Relaxed surfaces of Hf3Se4 (P63/m)

Miller indices refer to the conventional cell with roughly a = 10.4 Å, c = 3.7 Å. A slab's termination, or an adsorbate's site, needn't be the most stable one. Unless it was free, the lattice is the bulk crystal's, which may come from another functional.

A (10-10) slab (12 Hf and 16 Se atoms), relaxed in r2SCAN with the first 12 atoms held:
28
Lattice="3.7038 0 0 0 10.3047 0 0 0 31.341" pbc="T T F"
Se 0.926 3.883 11.769
Hf 2.778 1.973 11.857
Hf 0.926 6.339 13.007
Hf 2.778 9.118 13.218
Hf 0.926 3.18 14.369
Se 2.778 1.269 14.457
Se 2.778 5.152 14.6
Se 0.926 8.239 14.917
Hf 0.926 5.938 16.424
Se 0.926 3.335 17.115
Se 2.778 6.97 18.035
Hf 2.778 4.366 18.725
Hf 0.926 0.482 7.766
Se 0.926 8.313 8.077
Se 2.778 1.86 9.119
Hf 2.778 9.47 9.749
Se 2.778 7.193 11.316
Se 0.926 10.293 11.614
Se 2.778 2.11 20.386
Se 0.926 5.224 20.528
Se 0.926 9.155 20.569
Hf 2.778 7.202 20.765
Hf 0.926 1.131 22.053
Hf 2.778 4.128 22.179
Hf 0.926 8.447 23.086
Se 2.778 6.547 23.413
Se 2.778 10.291 23.736
Se 0.926 3.164 23.772

A (11-20) slab (12 Hf and 16 Se atoms), relaxed in r2SCAN:
28
Lattice="3.7038 0 0 0 17.8482 0 0 0 25.3047" pbc="T T F"
Se 0.926 11.779 7.379
Se 0.926 8.207 8.184
Hf 2.778 10.107 8.455
Se 0.926 3.536 8.807
Hf 2.778 13.214 8.906
Se 0.926 15.074 9.5
Hf 0.926 5.973 9.605
Hf 2.778 3.347 10.748
Se 2.778 11.256 10.733
Se 2.778 0.563 10.837
Se 2.778 5.979 11.428
Hf 0.926 13.145 11.406
Hf 0.926 16.727 11.819
Se 2.778 14.834 12.577
Se 0.926 3.014 12.727
Hf 2.778 1.121 13.485
Hf 2.778 4.704 13.898
Se 0.926 11.869 13.877
Se 0.926 17.285 14.468
Se 0.926 6.592 14.572
Hf 0.926 14.501 14.557
Hf 2.778 11.876 15.7
Se 2.778 2.774 15.805
Hf 0.926 4.635 16.398
Se 2.778 14.313 16.498
Hf 0.926 7.741 16.849
Se 2.778 9.641 17.121
Se 2.778 6.069 17.925

A (21-30) slab (24 Hf and 32 Se atoms), relaxed in r2SCAN:
56
Lattice="3.7038 0 0 0 27.2636 0 0 0 28.1944" pbc="T T F"
Se 2.778 11.592 7.149
Se 0.926 20.986 7.493
Se 0.926 1.851 7.908
Se 0.926 25.506 7.938
Hf 2.778 0.01 8.656
Hf 0.926 12.329 8.706
Se 2.778 17.632 8.854
Hf 0.926 23.072 8.95
Hf 2.778 20.438 9.362
Hf 2.778 2.92 9.672
Hf 0.926 15.884 9.71
Se 2.778 13.889 10.012
Se 0.926 4.605 10.595
Se 0.926 10.684 10.754
Se 2.778 22.781 10.78
Se 2.778 0.682 11.128
Se 0.926 19.617 11.213
Hf 2.778 17.621 11.582
Hf 0.926 13.135 11.915
Hf 0.926 2.401 12.187
Se 2.778 7.57 12.384
Se 0.926 15.847 12.375
Hf 2.778 10.347 12.677
Hf 2.778 20.886 12.738
Hf 0.926 5.79 13.129
Se 2.778 3.849 13.618
Se 2.778 12.812 13.784
Se 0.926 22.283 14.029
Se 2.778 18.612 14.166
Se 0.926 0.82 14.411
Se 0.926 9.783 14.577
Hf 2.778 7.842 15.065
Hf 0.926 3.284 15.518
Hf 0.926 20.009 15.456
Se 0.926 6.062 15.81
Se 2.778 25.049 15.82
Hf 2.778 11.231 16.008
Hf 2.778 0.497 16.28
Hf 0.926 23.275 16.612
Se 2.778 21.279 16.981
Se 0.926 12.949 17.066
Se 2.778 2.948 17.44
Se 0.926 18.115 17.415
Se 2.778 9.027 17.6
Se 0.926 27.007 18.182
Hf 0.926 10.712 18.522
Hf 2.778 25.012 18.484
Hf 0.926 20.458 18.833
Hf 2.778 17.823 19.244
Se 0.926 23.264 19.34
Hf 2.778 1.303 19.489
Hf 0.926 13.622 19.538
Se 2.778 11.781 20.286
Se 2.778 15.389 20.257
Se 2.778 19.91 20.701
Se 0.926 2.04 21.045

A (12-31) slab (30 Hf and 40 Se atoms), relaxed in r2SCAN:
70
Lattice="10.9501 0 0 -2.3431 12.4727 0 0 0 28.9901" pbc="T T F"
Se 6.066 9.712 7.662
Se -0.737 10.486 8.239
Se 8.407 7.546 9.248
Se 9.5 4.091 9.268
Hf 1.455 11.294 9.359
Se 3.967 12.378 9.423
Se 5.519 3.301 9.493
Hf 4.58 9.865 9.618
Hf 7.734 10.183 9.669
Hf 7.855 2.158 9.782
Hf 7.234 5.24 9.791
Se 9.936 0.388 9.882
Hf -0.27 8.694 10.096
Se 2.27 9.017 10.5
Se 2.668 0.655 10.751
Hf 5.142 1.282 11.478
Se 6.04 9.288 11.62
Hf 5.743 11.965 11.649
Se -1.537 10.069 11.831
Se -0.28 6.578 11.872
Hf 8.999 4.446 11.964
Hf 8.202 7.646 11.999
Hf 0.367 0.209 12.188
Se 7.621 2.112 12.321
Se 6.539 5.603 12.256
Hf 1.004 10.941 12.257
Se 0.226 2.835 12.48
Se 3.439 11.686 13.1
Se 4.033 2.98 13.222
Se 7.169 11.754 13.967
Se 2.17 0.013 14.237
Hf 6.433 3.665 14.169
Hf 9.423 1.911 14.325
Se 0.876 9.072 14.315
Hf -0.583 6.877 14.495
Hf -1.597 10.168 14.495
Hf 1.689 2.661 14.665
Se 7.894 7.973 14.675
Hf 4.679 0.907 14.821
Se 8.942 4.559 14.753
Se 1.6 5.292 15.023
Se 7.08 1.592 15.769
Se 5.331 5.359 15.891
Se -0.064 1.738 16.51
Se 3.491 2.46 16.669
Hf 7.766 6.104 16.733
Se 2.23 11.442 16.734
Hf -0.205 4.364 16.802
Hf 2.113 0.127 17.026
Hf 0.568 9.4 16.991
Se -1.901 10.467 17.118
Se -0.644 6.977 17.16
Hf 3.027 5.08 17.341
Se 2.73 7.758 17.37
Hf 5.97 3.29 17.512
Se 8.445 3.917 18.239
Se 6.499 8.028 18.49
Hf 9.039 8.352 18.894
Se 1.177 4.184 19.108
Hf 3.258 2.414 19.208
Hf 1.536 11.805 19.199
Hf 1.036 6.863 19.321
Hf 4.19 7.18 19.372
Se 5.593 1.272 19.497
Se 4.802 4.667 19.567
Hf 7.314 5.752 19.631
Se 1.613 0.482 19.722
Se 0.362 9.499 19.743
Se 9.506 6.56 20.752
Se 2.704 7.334 21.328
